Relaxed structures: CsSnFBr2

Hydrostatic pressure was applied to CsSnFBr2. The atoms and the lattice relaxed at each pressure.

CsSnFBr2 (P21/m), relaxed in LDA (GPAW):
{"group": "P2_1/m", "cell": {"a": 8.215, "b": 4.275, "c": 8.391, "beta": 107.46}, "sites": [["Br", "2e", 0.196, 0.25, 0.0241], ["Br", "2e", 0.4138, 0.25, 0.6607], ["Cs", "2e", 0.1443, 0.75, 0.3466], ["F", "2e", 0.1085, 0.75, 0.6904], ["Sn", "2e", 0.341, 0.75, 0.8689]]}

CsSnFBr2 (P21/m), relaxed in BEEF-vdW (VASP):
{"group": "P2_1/m", "cell": {"a": 8.755, "b": 4.595, "c": 9.15, "beta": 105.43}, "sites": [["Br", "2e", 0.2215, 0.25, 0.015], ["Br", "2e", 0.3939, 0.25, 0.6402], ["Cs", "2e", 0.1434, 0.75, 0.3282], ["F", "2e", 0.097, 0.75, 0.6827], ["Sn", "2e", 0.3253, 0.75, 0.8321]]}

CsSnFBr2 (P21/m), relaxed in HSE03+SOC (our DFT code):
{"group": "P2_1/m", "cell": {"a": 8.747, "b": 4.469, "c": 8.888, "beta": 107.2}, "sites": [["Br", "2e", 0.2057, 0.25, 0.0142], ["Br", "2e", 0.3947, 0.25, 0.6543], ["Cs", "2e", 0.1451, 0.75, 0.3353], ["F", "2e", 0.1049, 0.75, 0.6898], ["Sn", "2e", 0.3266, 0.75, 0.8504]]}

CsSnFBr2 (P21/m), relaxed in PBEsol+D3(BJ) (SIESTA):
{"group": "P2_1/m", "cell": {"a": 8.228, "b": 4.323, "c": 8.45, "beta": 107.25}, "sites": [["Br", "2e", 0.1975, 0.25, 0.0262], ["Br", "2e", 0.4188, 0.25, 0.6615], ["Cs", "2e", 0.1439, 0.75, 0.347], ["F", "2e", 0.1038, 0.75, 0.6856], ["Sn", "2e", 0.3426, 0.75, 0.8687]]}

CsSnFBr2 (P21/m), at 1.5 GPa, relaxed in HSE06 (our DFT code):
{"group": "P2_1/m", "cell": {"a": 8.426, "b": 4.356, "c": 8.573, "beta": 107.44}, "sites": [["Br", "2e", 0.1988, 0.25, 0.0211], ["Br", "2e", 0.4101, 0.25, 0.6604], ["Cs", "2e", 0.1477, 0.75, 0.3435], ["F", "2e", 0.1099, 0.75, 0.6911], ["Sn", "2e", 0.3371, 0.75, 0.8645]]}

CsSnFBr2 (P21/m), at 1.5 GPa, relaxed in PBEsol (our DFT code):
{"group": "P2_1/m", "cell": {"a": 8.24, "b": 4.266, "c": 8.399, "beta": 107.73}, "sites": [["Br", "2e", 0.1961, 0.25, 0.0251], ["Br", "2e", 0.4173, 0.25, 0.662], ["Cs", "2e", 0.1466, 0.75, 0.3469], ["F", "2e", 0.109, 0.75, 0.6902], ["Sn", "2e", 0.3436, 0.75, 0.8714]]}

CsSnFBr2 (P21/m), at 1.5 GPa, relaxed in r2SCAN (our DFT code):
{"group": "P2_1/m", "cell": {"a": 8.358, "b": 4.327, "c": 8.517, "beta": 106.8}, "sites": [["Br", "2e", 0.1947, 0.25, 0.022], ["Br", "2e", 0.411, 0.25, 0.6583], ["Cs", "2e", 0.146, 0.75, 0.3459], ["F", "2e", 0.1107, 0.75, 0.6931], ["Sn", "2e", 0.3383, 0.75, 0.8665]]}

CsSnFBr2 (P21/m), at 1.5 GPa, relaxed in LDA (GPAW):
{"group": "P2_1/m", "cell": {"a": 8.061, "b": 4.19, "c": 8.228, "beta": 107.15}, "sites": [["Br", "2e", 0.1923, 0.25, 0.027], ["Br", "2e", 0.4189, 0.25, 0.6586], ["Cs", "2e", 0.1441, 0.75, 0.3491], ["F", "2e", 0.1102, 0.75, 0.6921], ["Sn", "2e", 0.3462, 0.75, 0.8737]]}

CsSnFBr2 (P21/m), at 1.5 GPa, relaxed in BEEF-vdW (VASP):
{"group": "P2_1/m", "cell": {"a": 8.512, "b": 4.474, "c": 8.745, "beta": 106.65}, "sites": [["Br", "2e", 0.2079, 0.25, 0.0236], ["Br", "2e", 0.4083, 0.25, 0.6531], ["Cs", "2e", 0.1459, 0.75, 0.3388], ["F", "2e", 0.1023, 0.75, 0.6844], ["Sn", "2e", 0.334, 0.75, 0.853]]}

CsSnFBr2 (P21/m), at 1.5 GPa, relaxed in r2SCAN+SOC (our DFT code):
{"group": "P2_1/m", "cell": {"a": 8.359, "b": 4.326, "c": 8.52, "beta": 106.78}, "sites": [["Br", "2e", 0.1944, 0.25, 0.0217], ["Br", "2e", 0.411, 0.25, 0.6582], ["Cs", "2e", 0.1459, 0.75, 0.3459], ["F", "2e", 0.1108, 0.75, 0.6931], ["Sn", "2e", 0.3384, 0.75, 0.8666]]}

CsSnFBr2 (P21/m), at 1.5 GPa, relaxed in HSE03+SOC (our DFT code):
{"group": "P2_1/m", "cell": {"a": 8.43, "b": 4.356, "c": 8.577, "beta": 107.44}, "sites": [["Br", "2e", 0.1988, 0.25, 0.021], ["Br", "2e", 0.4102, 0.25, 0.6601], ["Cs", "2e", 0.1475, 0.75, 0.3435], ["F", "2e", 0.1098, 0.75, 0.6908], ["Sn", "2e", 0.3371, 0.75, 0.8642]]}

CsSnFBr2 (P21/m), at 3 GPa, relaxed in HSE06 (our DFT code):
{"group": "P2_1/m", "cell": {"a": 8.252, "b": 4.268, "c": 8.396, "beta": 107.29}, "sites": [["Br", "2e", 0.1952, 0.25, 0.0245], ["Br", "2e", 0.4158, 0.25, 0.6597], ["Cs", "2e", 0.1472, 0.75, 0.3467], ["F", "2e", 0.1116, 0.75, 0.6925], ["Sn", "2e", 0.3426, 0.75, 0.8703]]}

CsSnFBr2 (P21/m), at 3 GPa, relaxed in PBEsol (our DFT code):
{"group": "P2_1/m", "cell": {"a": 8.104, "b": 4.184, "c": 8.251, "beta": 107.42}, "sites": [["Br", "2e", 0.1927, 0.25, 0.0274], ["Br", "2e", 0.4213, 0.25, 0.6595], ["Cs", "2e", 0.1461, 0.75, 0.3489], ["F", "2e", 0.1102, 0.75, 0.6913], ["Sn", "2e", 0.3478, 0.75, 0.8751]]}

CsSnFBr2 (P21/m), at 3 GPa, relaxed in r2SCAN (our DFT code):
{"group": "P2_1/m", "cell": {"a": 8.206, "b": 4.245, "c": 8.36, "beta": 106.59}, "sites": [["Br", "2e", 0.1919, 0.25, 0.0251], ["Br", "2e", 0.4159, 0.25, 0.6574], ["Cs", "2e", 0.1451, 0.75, 0.3487], ["F", "2e", 0.1124, 0.75, 0.6949], ["Sn", "2e", 0.3435, 0.75, 0.8717]]}

CsSnFBr2 (P21/m), at 3 GPa, relaxed in LDA (GPAW):
{"group": "P2_1/m", "cell": {"a": 7.955, "b": 4.123, "c": 8.109, "beta": 106.87}, "sites": [["Br", "2e", 0.1897, 0.25, 0.0288], ["Br", "2e", 0.4221, 0.25, 0.6566], ["Cs", "2e", 0.1436, 0.75, 0.3508], ["F", "2e", 0.1113, 0.75, 0.6937], ["Sn", "2e", 0.3498, 0.75, 0.8768]]}

CsSnFBr2 (P21/m), at 3 GPa, relaxed in BEEF-vdW (VASP):
{"group": "P2_1/m", "cell": {"a": 8.33, "b": 4.38, "c": 8.526, "beta": 106.94}, "sites": [["Br", "2e", 0.2004, 0.25, 0.0273], ["Br", "2e", 0.4145, 0.25, 0.6565], ["Cs", "2e", 0.1473, 0.75, 0.3442], ["F", "2e", 0.1039, 0.75, 0.6868], ["Sn", "2e", 0.339, 0.75, 0.8635]]}

CsSnFBr2 (P21/m), at 3 GPa, relaxed in r2SCAN+SOC (our DFT code):
{"group": "P2_1/m", "cell": {"a": 8.209, "b": 4.243, "c": 8.361, "beta": 106.58}, "sites": [["Br", "2e", 0.1918, 0.25, 0.025], ["Br", "2e", 0.4159, 0.25, 0.6572], ["Cs", "2e", 0.1451, 0.75, 0.3486], ["F", "2e", 0.1125, 0.75, 0.695], ["Sn", "2e", 0.3436, 0.75, 0.8717]]}

CsSnFBr2 (P21/m), at 3 GPa, relaxed in HSE03+SOC (our DFT code):
{"group": "P2_1/m", "cell": {"a": 8.256, "b": 4.267, "c": 8.399, "beta": 107.29}, "sites": [["Br", "2e", 0.1951, 0.25, 0.0245], ["Br", "2e", 0.416, 0.25, 0.6594], ["Cs", "2e", 0.147, 0.75, 0.3467], ["F", "2e", 0.1116, 0.75, 0.6923], ["Sn", "2e", 0.3427, 0.75, 0.8702]]}

CsSnFBr2 (P21/m), at 6 GPa, relaxed in HSE06 (our DFT code):
{"group": "P2_1/m", "cell": {"a": 8.031, "b": 4.136, "c": 8.163, "beta": 106.89}, "sites": [["Br", "2e", 0.1905, 0.25, 0.0284], ["Br", "2e", 0.4219, 0.25, 0.6569], ["Cs", "2e", 0.1457, 0.75, 0.3502], ["F", "2e", 0.1134, 0.75, 0.6948], ["Sn", "2e", 0.3495, 0.75, 0.8767]]}

CsSnFBr2 (P21/m), at 6 GPa, relaxed in PBEsol (our DFT code):
{"group": "P2_1/m", "cell": {"a": 7.921, "b": 4.064, "c": 8.045, "beta": 106.94}, "sites": [["Br", "2e", 0.1882, 0.25, 0.0302], ["Br", "2e", 0.4261, 0.25, 0.6557], ["Cs", "2e", 0.1449, 0.75, 0.3516], ["F", "2e", 0.1115, 0.75, 0.6933], ["Sn", "2e", 0.3534, 0.75, 0.8797]]}

CsSnFBr2 (P21/m), at 6 GPa, relaxed in r2SCAN (our DFT code):
{"group": "P2_1/m", "cell": {"a": 8.003, "b": 4.121, "c": 8.142, "beta": 106.14}, "sites": [["Br", "2e", 0.188, 0.25, 0.0291], ["Br", "2e", 0.4217, 0.25, 0.6551], ["Cs", "2e", 0.1431, 0.75, 0.3523], ["F", "2e", 0.1148, 0.75, 0.6984], ["Sn", "2e", 0.3507, 0.75, 0.8783]]}

CsSnFBr2 (P21/m), at 6 GPa, relaxed in LDA (GPAW):
{"group": "P2_1/m", "cell": {"a": 7.798, "b": 4.022, "c": 7.931, "beta": 106.37}, "sites": [["Br", "2e", 0.186, 0.25, 0.0314], ["Br", "2e", 0.426, 0.25, 0.6535], ["Cs", "2e", 0.1424, 0.75, 0.3532], ["F", "2e", 0.1127, 0.75, 0.6965], ["Sn", "2e", 0.3549, 0.75, 0.8811]]}

CsSnFBr2 (P21/m), at 6 GPa, relaxed in BEEF-vdW (VASP):
{"group": "P2_1/m", "cell": {"a": 8.09, "b": 4.23, "c": 8.259, "beta": 106.78}, "sites": [["Br", "2e", 0.1927, 0.25, 0.0306], ["Br", "2e", 0.4211, 0.25, 0.6552], ["Cs", "2e", 0.1469, 0.75, 0.3488], ["F", "2e", 0.1063, 0.75, 0.6898], ["Sn", "2e", 0.3467, 0.75, 0.8729]]}

CsSnFBr2 (P21/m), at 6 GPa, relaxed in r2SCAN+SOC (our DFT code):
{"group": "P2_1/m", "cell": {"a": 8.005, "b": 4.12, "c": 8.142, "beta": 106.13}, "sites": [["Br", "2e", 0.1879, 0.25, 0.029], ["Br", "2e", 0.4217, 0.25, 0.655], ["Cs", "2e", 0.1432, 0.75, 0.3523], ["F", "2e", 0.1148, 0.75, 0.6984], ["Sn", "2e", 0.3507, 0.75, 0.8783]]}

CsSnFBr2 (P21/m), at 6 GPa, relaxed in HSE03+SOC (our DFT code):
{"group": "P2_1/m", "cell": {"a": 8.035, "b": 4.134, "c": 8.166, "beta": 106.9}, "sites": [["Br", "2e", 0.1904, 0.25, 0.0284], ["Br", "2e", 0.4221, 0.25, 0.6568], ["Cs", "2e", 0.1456, 0.75, 0.3502], ["F", "2e", 0.1134, 0.75, 0.6946], ["Sn", "2e", 0.3496, 0.75, 0.8767]]}

CsSnFBr2 (P21/m), at 6 GPa, relaxed in PBEsol+D3(BJ) (SIESTA):
{"group": "P2_1/m", "cell": {"a": 7.823, "b": 4.052, "c": 7.961, "beta": 106.3}, "sites": [["Br", "2e", 0.1854, 0.25, 0.0324], ["Br", "2e", 0.4279, 0.25, 0.6525], ["Cs", "2e", 0.1432, 0.75, 0.3535], ["F", "2e", 0.1078, 0.75, 0.6925], ["Sn", "2e", 0.3562, 0.75, 0.8814]]}
